Ca3In4O9 (R32)

Ca3In4O9 was built from Ba3In4O9 (R32; itself a constructed crystal) by replacing Ba by Ca.

r2SCAN: meta-GGA DFT (VASP), gave the structure
HSE06: hybrid DFT (VASP), at the r2SCAN geometry
PBEsol: plane-wave DFT (VASP), relaxed for itself

Computing times, on virtual CPUs of a shared Intel Xeon server
Method | k-points | One run
r2SCAN (VASP) | 5×5×5 | 8.3 min on 2 CPUs
PBEsol (VASP) | 5×5×5 | 5.1 min on 2 CPUs
LAK (VASP) | 5×5×5 | 8.1 min on 2 CPUs
HSE06 (VASP) | 3×3×3 | 7.4 min on 16 CPUs
One run is the wall time to compute the 16-atom cell from scratch, at fixed geometry with those k-points, plus any analysis of its bands, orbitals and charges, which differs between methods.

A machine-learned potential finds that this structure, once disturbed, distorts and gains at least 33 meV per atom.

The crystal is trigonal (R32). Its primitive cell in extended XYZ format, in Å:
16
Lattice="2.827 4.8966 0 -2.827 4.8966 0 0 -3.2644 8.0339" pbc="T T T"
O -0.585 4.897 0
O -1.121 1.942 0
O 1.706 2.955 0
O 1.164 1.414 2.652
O 1.02 5.198 2.652
O -2.185 3.181 2.652
O -2.185 3.348 5.382
O 1.164 5.115 5.382
O 1.02 1.331 5.382
In 0 0 3.776
In 0 6.529 4.258
In 0 0 6.773
In 0 6.529 1.261
Ca 0 0 0
Ca 0 3.264 1.83
Ca 0 3.264 6.204

In has 6 O at 2.14 to 2.32 Å.

Band gap (eV): r2SCAN gives 2.27, HSE06 gives 3.14, PBEsol gives 1.74
Formation energy (eV/atom): r2SCAN gives −2.296, PBEsol gives −2.114
Volume per atom (Å³): r2SCAN gives 13.90, PBEsol gives 13.79
Harmonic-mean electron mass (m_e): r2SCAN gives 0.326, PBEsol gives 0.309

In r2SCAN the gap is nearly direct; the valence edge is mainly O p; the conduction edge is mainly In s and O s.

At 0 K, the machine-learned potential SevenNet-l3i5 finds it unstable, with imaginary vibration at the zone centre (down to 96i cm⁻¹).